Relaxed structures from a DFT study of BuOH adsorbed on amorphous Si3N4 with 4.3 NH2 and 4.3 NH per nm²

They can include metastable forms and reference structures, such as a clean host or a free molecule. Learned potentials proposed many of the starting structures, and made any amorphous part.

A slab (C4H38N46OSi31), relaxed in r2SCAN+rVV10 with the first 39 atoms held:
120
Lattice="10.7284 0 0 0.5929 10.8538 0 0 0 30" pbc="T T F"
H 2.188 4.547 5
H 5.754 2.33 5.18
H 10.494 4.261 5.169
H 3.997 7.335 5.398
H 6.981 8.052 5.417
H 3.483 2.948 5.589
H 6.258 10.457 5.727
H 5.228 4.859 5.786
Si 1.007 4.577 5.898
H 1.956 8.568 6.009
H 10.335 1.802 6.179
N 3.734 6.919 6.282
Si 5.192 1.868 6.478
N 3.711 2.662 6.536
N 8.811 6.255 6.483
H 2.967 10.382 6.474
N 5.474 0.144 6.553
H 8.732 0.884 6.606
H 11.187 8.916 6.608
N 0.959 6.191 6.706
Si 7.428 7.49 6.714
N 8.138 0.096 6.828
Si 4.791 5.75 6.882
Si 2.231 7.385 6.867
N 10.335 8.554 7.019
N 1.193 3.546 7.276
Si 10.277 6.88 7.401
N 3.258 10.443 7.433
Si 10.619 2.415 7.501
N 6.178 6.616 7.522
Si 6.697 0.455 7.707
N 6.376 2.136 7.84
Si 2.889 3.427 7.774
Si 9.291 9.658 7.783
Si 8.696 4.95 7.914
N 7.897 8.588 7.904
N 9.094 3.269 7.985
N 3.942 4.813 8.137
N 2.371 7.853 8.543
Si 2.26 0.795 8.618
N 0.538 1.139 8.565
Si 3.484 9.262 8.63
Si 7.496 3.03 8.841
N 9.806 5.958 8.787
N 7.274 4.741 8.891
N 3.079 2.264 9
N 4.977 8.63 9.002
Si 6.636 8.916 9.038
Si 6.421 6.2 9.214
N 7.099 10.529 9.342
N 9.64 10.516 9.319
Si 3.919 5.099 9.818
N 3.419 10.558 9.809
Si 10.518 0.269 9.901
Si 1.96 7.076 10.099
N 7.034 7.587 10.094
N 5.006 6.289 10.236
N 2.292 5.351 10.26
N 7.786 2.465 10.461
Si 10.038 5.748 10.451
Si 8.416 10.33 10.513
Si 3.659 2.45 10.624
N 4.632 3.804 10.622
Si 4.697 7.945 10.618
N 0.955 9.683 10.615
N 10.532 4.116 10.839
N 11.109 7.058 10.762
N 3.028 7.995 11.144
N 4.737 1.266 11.234
N 10.478 1.362 11.272
Si 9.424 2.775 11.283
Si 4.373 10.706 11.264
Si 1.467 4.257 11.368
Si 10.626 8.577 11.428
N 8.946 8.854 11.382
H 4.981 4.106 11.526
N 8.737 6.026 11.521
Si 7.902 7.496 11.547
Si 6.445 1.773 11.553
N 2.226 2.701 11.583
N 5.255 9.277 11.593
Si 2.136 9.37 11.841
N 7.379 0.385 11.893
Si 1.266 1.403 12.226
H 8.569 5.302 12.212
N 2.936 10.837 12.316
H 5.752 9.117 12.463
H 7.878 10.689 12.734
N 6.216 2.776 12.923
N 8.991 3.234 12.899
N 1.653 5.008 12.938
N 0.85 8.818 12.879
H 1.229 5.927 13.013
N 6.962 7.567 13.005
H 6.783 3.6 13.054
H 6.234 6.859 13.098
H 5.271 2.943 13.231
H 3.514 5.303 13.178
H 8.422 2.573 13.415
H 9.829 3.404 13.445
O 4.457 5.31 13.474
H 0.955 8.163 13.639
H 1.335 4.424 13.705
N 0.783 1.849 13.831
H 3.327 7.58 13.918
H 7.513 7.57 13.853
H 10.71 1.328 14.167
H 1.533 1.726 14.503
C 4.43 5.292 14.897
C 3.321 7.575 15.014
H 5.298 4.716 15.236
H 3.53 4.764 15.242
H 5.415 7.172 15.233
H 4.344 9.471 15.207
H 2.592 9.619 15.162
H 2.367 7.122 15.319
C 4.465 6.693 15.494
C 3.412 9.003 15.535
H 4.447 6.609 16.587
H 3.392 9.027 16.628

A slab (C4H38N46OSi31), relaxed in r2SCAN+rVV10 with the first 39 atoms held:
120
Lattice="10.7284 0 0 0.5929 10.8538 0 0 0 30" pbc="T T F"
H 2.188 4.547 5
H 5.754 2.33 5.18
H 10.494 4.261 5.169
H 3.997 7.335 5.398
H 6.981 8.052 5.417
H 3.483 2.948 5.589
H 6.258 10.457 5.727
H 5.228 4.859 5.786
Si 1.007 4.577 5.898
H 1.956 8.568 6.009
H 10.335 1.802 6.179
N 3.734 6.919 6.282
Si 5.192 1.868 6.478
N 3.711 2.662 6.536
N 8.811 6.255 6.483
H 2.967 10.382 6.474
N 5.474 0.144 6.553
H 8.732 0.884 6.606
H 11.187 8.916 6.608
N 0.959 6.191 6.706
Si 7.428 7.49 6.714
N 8.138 0.096 6.828
Si 4.791 5.75 6.882
Si 2.231 7.385 6.867
N 10.335 8.554 7.019
N 1.193 3.546 7.276
Si 10.277 6.88 7.401
N 3.258 10.443 7.433
Si 10.619 2.415 7.501
N 6.178 6.616 7.522
Si 6.697 0.455 7.707
N 6.376 2.136 7.84
Si 2.889 3.427 7.774
Si 9.291 9.658 7.783
Si 8.696 4.95 7.914
N 7.897 8.588 7.904
N 9.094 3.269 7.985
N 3.942 4.813 8.137
N 2.371 7.853 8.543
Si 2.261 0.795 8.617
N 0.538 1.139 8.565
Si 3.485 9.262 8.63
Si 7.495 3.03 8.84
N 9.805 5.959 8.787
N 7.274 4.742 8.892
N 3.078 2.265 9.001
N 4.978 8.63 9
Si 6.637 8.917 9.039
Si 6.421 6.201 9.214
N 7.101 10.53 9.343
N 9.642 10.516 9.319
Si 3.918 5.099 9.817
N 3.42 10.559 9.809
Si 10.52 0.269 9.902
Si 1.963 7.075 10.099
N 7.032 7.589 10.098
N 5.006 6.288 10.233
N 2.293 5.349 10.262
N 7.785 2.465 10.462
Si 10.037 5.749 10.45
Si 8.419 10.33 10.514
Si 3.658 2.451 10.625
N 4.631 3.804 10.62
Si 4.701 7.944 10.617
N 0.956 9.685 10.622
N 10.53 4.116 10.834
N 11.111 7.056 10.762
N 3.031 7.997 11.141
N 4.738 1.267 11.236
N 10.478 1.363 11.271
Si 9.424 2.776 11.282
Si 4.374 10.706 11.263
Si 1.463 4.255 11.367
Si 10.629 8.575 11.429
N 8.95 8.854 11.381
H 4.997 4.103 11.518
N 8.741 6.03 11.524
Si 6.445 1.774 11.552
N 2.227 2.701 11.586
Si 7.902 7.499 11.551
N 5.258 9.28 11.588
Si 2.14 9.367 11.843
N 7.379 0.386 11.894
Si 1.265 1.401 12.227
H 8.564 5.302 12.21
N 2.938 10.836 12.317
H 5.779 9.129 12.447
H 7.876 10.688 12.734
N 6.209 2.784 12.916
N 8.99 3.235 12.898
N 1.629 5.002 12.941
N 0.858 8.805 12.882
H 1.153 5.894 13.026
N 6.967 7.584 13.006
H 6.777 3.602 13.074
H 6.194 6.926 13.1
H 3.489 5.473 13.154
H 5.269 2.914 13.256
H 8.428 2.568 13.414
H 9.827 3.413 13.443
O 4.422 5.609 13.444
H 0.97 8.131 13.625
H 1.351 4.394 13.705
N 0.778 1.838 13.834
H 7.509 7.578 13.86
H 4.011 8.2 13.916
H 10.695 1.323 14.155
H 1.518 1.692 14.511
C 4.398 5.611 14.866
C 4.075 8.136 15.007
H 4.008 4.654 15.243
H 5.441 5.686 15.19
H 2.537 6.635 15.168
H 5.14 8.236 15.249
H 3.661 10.245 15.286
H 2.235 9.226 15.389
C 3.59 6.762 15.45
C 3.297 9.28 15.643
H 3.626 6.686 16.544
H 3.383 9.258 16.732

A slab (C4H38N46OSi31), relaxed in r2SCAN+rVV10 with the first 39 atoms held:
120
Lattice="10.7284 0 0 0.5929 10.8538 0 0 0 30" pbc="T T F"
H 2.188 4.547 5
H 5.754 2.33 5.18
H 10.494 4.261 5.169
H 3.997 7.335 5.398
H 6.981 8.052 5.417
H 3.483 2.948 5.589
H 6.258 10.457 5.727
H 5.228 4.859 5.786
Si 1.007 4.577 5.898
H 1.956 8.568 6.009
H 10.335 1.802 6.179
N 3.734 6.919 6.282
Si 5.192 1.868 6.478
N 3.711 2.662 6.536
N 8.811 6.255 6.483
H 2.967 10.382 6.474
N 5.474 0.144 6.553
H 8.732 0.884 6.606
H 11.187 8.916 6.608
N 0.959 6.191 6.706
Si 7.428 7.49 6.714
N 8.138 0.096 6.828
Si 4.791 5.75 6.882
Si 2.231 7.385 6.867
N 10.335 8.554 7.019
N 1.193 3.546 7.276
Si 10.277 6.88 7.401
N 3.258 10.443 7.433
Si 10.619 2.415 7.501
N 6.178 6.616 7.522
Si 6.697 0.455 7.707
N 6.376 2.136 7.84
Si 2.889 3.427 7.774
Si 9.291 9.658 7.783
Si 8.696 4.95 7.914
N 7.897 8.588 7.904
N 9.094 3.269 7.985
N 3.942 4.813 8.137
N 2.371 7.853 8.543
Si 2.26 0.795 8.618
N 0.538 1.139 8.565
Si 3.484 9.262 8.63
Si 7.496 3.03 8.841
N 9.806 5.958 8.787
N 7.274 4.742 8.891
N 3.079 2.264 9
N 4.977 8.63 9.002
Si 6.636 8.916 9.038
Si 6.421 6.2 9.214
N 7.098 10.53 9.342
N 9.64 10.517 9.319
Si 3.918 5.099 9.818
N 3.419 10.558 9.809
Si 10.518 0.27 9.9
Si 1.96 7.076 10.099
N 7.034 7.587 10.095
N 5.005 6.289 10.236
N 2.292 5.351 10.261
N 7.786 2.465 10.462
Si 10.038 5.748 10.451
Si 8.416 10.331 10.513
Si 3.658 2.451 10.624
N 4.632 3.805 10.622
Si 4.697 7.945 10.618
N 0.955 9.683 10.614
N 10.532 4.117 10.84
N 11.109 7.058 10.762
N 3.027 7.996 11.144
N 4.737 1.266 11.234
N 10.478 1.362 11.272
Si 9.424 2.775 11.283
Si 4.373 10.706 11.264
Si 1.467 4.258 11.368
Si 10.625 8.578 11.427
N 8.945 8.854 11.381
H 4.982 4.106 11.526
N 8.737 6.027 11.521
Si 7.901 7.497 11.547
Si 6.444 1.774 11.554
N 2.226 2.701 11.583
N 5.255 9.277 11.593
Si 2.135 9.371 11.84
N 7.379 0.386 11.893
Si 1.265 1.403 12.226
H 8.569 5.303 12.213
N 2.935 10.837 12.316
H 5.753 9.117 12.462
H 7.877 10.689 12.733
N 6.215 2.777 12.923
N 8.991 3.234 12.899
N 1.652 5.008 12.939
N 0.848 8.819 12.878
H 1.226 5.925 13.015
N 6.962 7.568 13.005
H 6.784 3.599 13.057
H 6.233 6.863 13.1
H 5.27 2.943 13.232
H 3.514 5.312 13.185
H 8.423 2.571 13.415
H 9.829 3.404 13.445
O 4.456 5.324 13.48
H 0.952 8.164 13.638
H 1.336 4.422 13.705
N 0.783 1.849 13.831
H 3.285 7.58 13.927
H 7.515 7.572 13.854
H 10.708 1.328 14.166
H 1.531 1.722 14.503
C 4.434 5.312 14.903
C 3.284 7.574 15.023
H 5.312 4.752 15.24
H 5.386 7.211 15.224
H 4.266 9.493 15.209
H 2.511 9.601 15.18
H 3.544 4.77 15.254
H 2.341 7.101 15.332
C 4.448 6.715 15.495
C 3.348 9.003 15.545
H 4.441 6.634 16.589
H 3.337 9.025 16.638

A slab (C4H38N46OSi31), relaxed in r2SCAN+rVV10 with the first 39 atoms held:
120
Lattice="10.7284 0 0 0.5929 10.8538 0 0 0 30" pbc="T T F"
H 2.188 4.547 5
H 5.754 2.33 5.18
H 10.494 4.261 5.169
H 3.997 7.335 5.398
H 6.981 8.052 5.417
H 3.483 2.948 5.589
H 6.258 10.457 5.727
H 5.228 4.859 5.786
Si 1.007 4.577 5.898
H 1.956 8.568 6.009
H 10.335 1.802 6.179
N 3.734 6.919 6.282
Si 5.192 1.868 6.478
N 3.711 2.662 6.536
N 8.811 6.255 6.483
H 2.967 10.382 6.474
N 5.474 0.144 6.553
H 8.732 0.884 6.606
H 11.187 8.916 6.608
N 0.959 6.191 6.706
Si 7.428 7.49 6.714
N 8.138 0.096 6.828
Si 4.791 5.75 6.882
Si 2.231 7.385 6.867
N 10.335 8.554 7.019
N 1.193 3.546 7.276
Si 10.277 6.88 7.401
N 3.258 10.443 7.433
Si 10.619 2.415 7.501
N 6.178 6.616 7.522
Si 6.697 0.455 7.707
N 6.376 2.136 7.84
Si 2.889 3.427 7.774
Si 9.291 9.658 7.783
Si 8.696 4.95 7.914
N 7.897 8.588 7.904
N 9.094 3.269 7.985
N 3.942 4.813 8.137
N 2.371 7.853 8.543
Si 2.26 0.795 8.617
N 0.537 1.138 8.564
Si 3.484 9.262 8.631
Si 7.497 3.03 8.838
N 9.805 5.959 8.788
N 7.274 4.742 8.892
N 3.076 2.265 9.002
N 4.977 8.631 9.004
Si 6.637 8.916 9.04
Si 6.422 6.202 9.214
N 7.1 10.53 9.343
N 9.642 10.512 9.32
Si 3.918 5.103 9.816
N 3.418 10.56 9.81
Si 10.519 0.268 9.902
Si 1.96 7.078 10.099
N 7.037 7.587 10.096
N 5.006 6.29 10.235
N 2.292 5.352 10.259
N 7.788 2.462 10.457
Si 10.036 5.75 10.452
Si 8.418 10.327 10.514
Si 3.658 2.452 10.624
N 4.63 3.806 10.618
Si 4.696 7.945 10.621
N 0.955 9.684 10.623
N 10.532 4.117 10.836
N 11.109 7.058 10.763
N 3.027 7.998 11.142
N 4.737 1.268 11.236
N 10.48 1.363 11.27
Si 9.425 2.776 11.28
Si 4.373 10.707 11.264
Si 1.465 4.261 11.367
Si 10.626 8.576 11.433
N 8.946 8.852 11.388
Si 6.449 1.772 11.543
H 5.009 4.101 11.511
N 8.74 6.029 11.527
N 2.228 2.706 11.588
Si 7.898 7.497 11.554
N 5.258 9.28 11.59
Si 2.139 9.369 11.845
N 7.381 0.386 11.893
Si 1.265 1.405 12.227
H 8.568 5.3 12.213
N 2.937 10.838 12.319
H 5.743 9.119 12.468
H 7.869 10.685 12.73
N 6.222 2.792 12.899
N 8.989 3.235 12.896
N 1.641 5.024 12.933
N 0.855 8.813 12.884
H 6.79 3.613 13.039
H 1.187 5.929 12.995
N 6.952 7.565 13.007
H 6.189 6.893 13.081
H 5.283 2.927 13.238
H 3.496 5.436 13.154
H 8.421 2.569 13.406
H 9.832 3.392 13.441
O 4.415 5.606 13.468
H 0.96 8.157 13.644
H 1.339 4.439 13.705
N 0.77 1.858 13.825
H 7.496 7.535 13.86
H 10.717 1.312 14.168
H 3.508 3.229 14.224
H 1.521 1.782 14.501
C 4.342 5.726 14.884
H 3.34 6.069 15.177
H 5.051 6.504 15.187
C 3.673 3.306 15.306
H 5.675 4.1 15.277
H 5.081 1.67 15.426
H 3.409 1.161 15.633
C 4.674 4.42 15.589
H 2.701 3.586 15.732
C 4.121 1.959 15.86
H 4.728 4.603 16.669
H 4.243 2.001 16.945
